Relaxed crystal structures

Hf2Te5 (R-3m), relaxed in r2SCAN+rVV10:
{"group": "R-3m", "cell": {"a": 3.846, "c": 52.326}, "sites": [["Hf", "6c", 0, 0, 0.0991], ["Te", "3a", 0, 0, 0], ["Te", "6c", 0, 0, 0.1996], ["Te", "6c", 0, 0, 0.398]]}

Hf2Te5 (P21/m), relaxed in r2SCAN+rVV10:
{"group": "P2_1/m", "cell": {"a": 11.697, "b": 3.976, "c": 10.073, "beta": 113.92}, "sites": [["Hf", "2e", 0.1311, 0.25, 0.2365], ["Hf", "2e", 0.3968, 0.75, 0.083], ["Te", "2e", 0.1321, 0.75, 0.021], ["Te", "2e", -0.0103, 0.75, 0.3254], ["Te", "2e", 0.2456, 0.75, 0.4697], ["Te", "2e", 0.4181, 0.25, 0.2943], ["Te", "2e", 0.343, 0.25, 0.855]]}

Hf2Te5 (P21/m), relaxed in r2SCAN+rVV10:
{"group": "P2_1/m", "cell": {"a": 16.453, "b": 3.974, "c": 6.907, "beta": 100.33}, "sites": [["Hf", "2e", 0.1072, 0.75, 0.0583], ["Hf", "2e", 0.316, 0.25, 0.1916], ["Te", "2e", 0.0411, 0.25, 0.7709], ["Te", "2e", 0.1688, 0.25, 0.3497], ["Te", "2e", 0.2548, 0.75, 0.8821], ["Te", "2e", 0.3953, 0.75, 0.4339], ["Te", "2e", 0.4402, 0.25, 0.9237]]}

Hf2Te5 (P21/m), relaxed in r2SCAN+rVV10:
{"group": "P2_1/m", "cell": {"a": 57.576, "b": 3.954, "c": 10.018, "beta": 112.04}, "sites": [["Hf", "2e", 0.0238, 0.25, 0.2325], ["Hf", "2e", 0.0862, 0.75, 0.0774], ["Hf", "2e", 0.1337, 0.25, 0.5414], ["Hf", "2e", 0.196, 0.75, 0.3858], ["Hf", "2e", 0.2448, 0.25, 0.8549], ["Hf", "2e", 0.3, 0.75, 0.711], ["Hf", "2e", 0.344, 0.25, 0.5486], ["Hf", "2e", 0.3882, 0.75, 0.3877], ["Hf", "2e", 0.4326, 0.25, 0.2314], ["Hf", "2e", 0.4776, 0.75, 0.0773], ["Te", "2e", 0.0288, 0.75, 0.0284], ["Te", "2e", 0.9937, 0.75, 0.3127], ["Te", "2e", 0.0456, 0.75, 0.4649], ["Te", "2e", 0.0811, 0.25, 0.2814], ["Te", "2e", 0.1162, 0.25, -0.0028], ["Te", "2e", 0.0646, 0.25, 0.8444], ["Te", "2e", 0.1388, 0.75, 0.3372], ["Te", "2e", 0.104, 0.75, 0.6241], ["Te", "2e", 0.1558, 0.75, 0.7726], ["Te", "2e", 0.1909, 0.25, 0.5913], ["Te", "2e", 0.2267, 0.25, 0.3063], ["Te", "2e", 0.1755, 0.25, 0.1545], ["Te", "2e", 0.2464, 0.75, 0.6428], ["Te", "2e", 0.2157, 0.75, 0.9411], ["Te", "2e", 0.2672, 0.75, 0.0867], ["Te", "2e", 0.3035, 0.25, 0.9211], ["Te", "2e", 0.291, 0.25, 0.4851], ["Te", "2e", 0.3528, 0.75, 0.772], ["Te", "2e", 0.3349, 0.75, 0.3245], ["Te", "2e", 0.3971, 0.25, 0.6114], ["Te", "2e", 0.3791, 0.25, 0.1641], ["Te", "2e", 0.4414, 0.75, 0.4549], ["Te", "2e", 0.4242, 0.75, 0.0084], ["Te", "2e", 0.486, 0.25, 0.3003], ["Te", "2e", 0.4691, 0.25, 0.8539]]}

Hf2Te5 (C2/m), relaxed in r2SCAN+rVV10:
{"group": "C2/m", "cell": {"a": 15.51, "b": 3.963, "c": 29.913, "beta": 106.13}, "sites": [["Hf", "4i", 0.4278, 0, 0.1169], ["Hf", "4i", 0.8699, 0, 0.2332], ["Hf", "4i", 0.3206, 0, 0.341], ["Hf", "4i", 0.7732, 0, 0.4468], ["Te", "4i", 0.2475, 0, 0.0354], ["Te", "4i", 0.7961, 0, 0.132], ["Te", "4i", 0.9617, 0, 0.0513], ["Te", "4i", 0.075, 0, 0.1392], ["Te", "4i", 0.4943, 0, 0.2239], ["Te", "4i", 0.2389, 0, 0.2419], ["Te", "4i", 0.9504, 0, 0.3326], ["Te", "4i", 0.6897, 0, 0.3478], ["Te", "4i", 0.4042, 0, 0.4397], ["Te", "4i", 0.1428, 0, 0.4542]]}

Hf2Te5 (P-3m1), relaxed in r2SCAN+rVV10:
{"group": "P-3m1", "cell": {"a": 4.003, "c": 47.397}, "sites": [["Hf", "2c", 0, 0, 0.1451], ["Hf", "2c", 0, 0, 0.287], ["Hf", "2c", 0, 0, 0.429], ["Te", "1a", 0, 0, 0], ["Te", "2d", "1/3", "2/3", 0.0401], ["Te", "2d", "1/3", "2/3", 0.1816], ["Te", "2d", "1/3", "2/3", 0.3235], ["Te", "2d", "1/3", "2/3", 0.4655], ["Te", "2d", "1/3", "2/3", 0.8915], ["Te", "2d", "1/3", "2/3", 0.7496], ["Te", "2d", "1/3", "2/3", 0.6076]]}

Hf2Te5 (C2/m), relaxed in r2SCAN+rVV10:
{"group": "C2/m", "cell": {"a": 21.336, "b": 3.971, "c": 11.669, "beta": 115.26}, "sites": [["Hf", "4i", 0.3626, 0, 0.1366], ["Hf", "4i", 0.7895, 0, 0.3979], ["Te", "4i", 0.7595, 0, 0.1319], ["Te", "4i", 0.9074, 0, 0.9989], ["Te", "4i", 0.9732, 0, 0.2585], ["Te", "4i", 0.3904, 0, 0.4253], ["Te", "4i", 0.1807, 0, 0.3392]]}

Hf2Te5 (Pmma), relaxed in r2SCAN+rVV10:
{"group": "Pmma", "cell": {"a": 11.572, "b": 3.954, "c": 10.107}, "sites": [["Hf", "2b", 0, 0.5, 0], ["Hf", "2e", 0.25, 0, 0.2789], ["Te", "2f", 0.25, 0.5, 0.0609], ["Te", "4j", 0.1327, 0.5, 0.4468], ["Te", "4i", 0.977, 0, 0.2009]]}

HfTe3 (P21/m), no spin, relaxed in r2SCAN+rVV10:
{"group": "P2_1/m", "cell": {"a": 5.891, "b": 3.918, "c": 10.189, "beta": 98.05}, "sites": [["Hf", "2e", 0.2898, 0.25, 0.6666], ["Te", "2e", 0.7633, 0.25, 0.5513], ["Te", "2e", 0.4281, 0.25, 0.1709], ["Te", "2e", 0.9072, 0.25, 0.1653]]}

Hf2Te5 (P21/m), relaxed in r2SCAN+rVV10:
{"group": "P2_1/m", "cell": {"a": 23.06, "b": 3.969, "c": 10.073, "beta": 112.36}, "sites": [["Hf", "2e", 0.0774, 0.75, 0.9235], ["Hf", "2e", 0.1997, 0.25, 0.3893], ["Hf", "2e", 0.3378, 0.75, 0.2484], ["Hf", "2e", 0.4455, 0.25, 0.0831], ["Te", "2e", 0.065, 0.25, 0.1269], ["Te", "2e", 0.1532, 0.25, 0.8413], ["Te", "2e", 0.0256, 0.25, 0.6934], ["Te", "2e", 0.2036, 0.75, 0.1794], ["Te", "2e", 0.1272, 0.75, 0.475], ["Te", "2e", 0.255, 0.75, 0.6215], ["Te", "2e", 0.3463, 0.25, 0.4566], ["Te", "2e", 0.3136, 0.25, 0.0228], ["Te", "2e", 0.4696, 0.75, 0.3059], ["Te", "2e", 0.422, 0.75, 0.86]]}

Hf2Te5 (P21/m), relaxed in r2SCAN:
{"group": "P2_1/m", "cell": {"a": 11.795, "b": 4.005, "c": 10.322, "beta": 113.22}, "sites": [["Hf", "2e", 0.129, 0.25, 0.2299], ["Hf", "2e", 0.3949, 0.75, 0.0797], ["Te", "2e", 0.1316, 0.75, 0.0203], ["Te", "2e", 0.9898, 0.75, 0.3201], ["Te", "2e", 0.2416, 0.75, 0.4555], ["Te", "2e", 0.4132, 0.25, 0.2839], ["Te", "2e", 0.3464, 0.25, 0.8589]]}

Hf2Te5 (P-3m1), relaxed in r2SCAN:
{"group": "P-3m1", "cell": {"a": 4.038, "c": 49.196}, "sites": [["Hf", "2c", 0, 0, 0.1451], ["Hf", "2c", 0, 0, 0.287], ["Hf", "2c", 0, 0, 0.429], ["Te", "1a", 0, 0, 0], ["Te", "2d", "1/3", "2/3", 0.0384], ["Te", "2d", "1/3", "2/3", 0.1801], ["Te", "2d", "1/3", "2/3", 0.3221], ["Te", "2d", "1/3", "2/3", 0.464], ["Te", "2d", "1/3", "2/3", 0.8899], ["Te", "2d", "1/3", "2/3", 0.748], ["Te", "2d", "1/3", "2/3", 0.606]]}

Hf2Te5 (P21/m), relaxed in r2SCAN+rVV10:
{"group": "P2_1/m", "cell": {"a": 10.052, "b": 3.968, "c": 32.151, "beta": 95.28}, "sites": [["Hf", "2e", 0.0861, 0.25, 0.3167], ["Hf", "2e", 0.1512, 0.25, 0.6106], ["Hf", "2e", 0.615, 0.25, 0.4633], ["Hf", "2e", 0.6799, 0.25, 0.7751], ["Hf", "2e", 0.8098, 0.25, 0.9603], ["Hf", "2e", 0.9351, 0.25, 0.1436], ["Te", "2e", 0.0565, 0.25, 0.4045], ["Te", "2e", 0.1071, 0.25, 0.2275], ["Te", "2e", 0.1239, 0.25, 0.6988], ["Te", "2e", 0.1774, 0.25, 0.5222], ["Te", "2e", 0.1966, 0.25, 0.8053], ["Te", "2e", 0.2612, 0.25, 0.8904], ["Te", "2e", 0.3227, 0.25, 0.9902], ["Te", "2e", 0.3862, 0.25, 0.0754], ["Te", "2e", 0.4544, 0.25, 0.1765], ["Te", "2e", 0.515, 0.25, 0.2618], ["Te", "2e", 0.5923, 0.25, 0.5521], ["Te", "2e", 0.6409, 0.25, 0.3744], ["Te", "2e", 0.7108, 0.25, 0.6773], ["Te", "2e", 0.8528, 0.25, 0.8649], ["Te", "2e", 0.9801, 0.25, 0.0481]]}
